Relaxed structures: bilayer SiP2

The layers stand free in vacuum.

One layer alone (8 P and 4 Si atoms), relaxed in r2SCAN+rVV10:
12
Lattice="3.4364 0 0 0 10.0396 0 0 0 27" pbc="T T F"
P 0 7.66 14.337
P 1.718 4.59 15.18
P 1.718 8.824 15.216
Si 0 5.9 15.766
P 0 1.677 16.385
Si 1.718 3.056 16.838
Si 1.718 8.076 17.42
P 0 6.698 17.874
Si 0 0.88 18.493
P 1.718 3.805 19.042
P 1.718 9.61 19.078
P 0 2.64 19.92
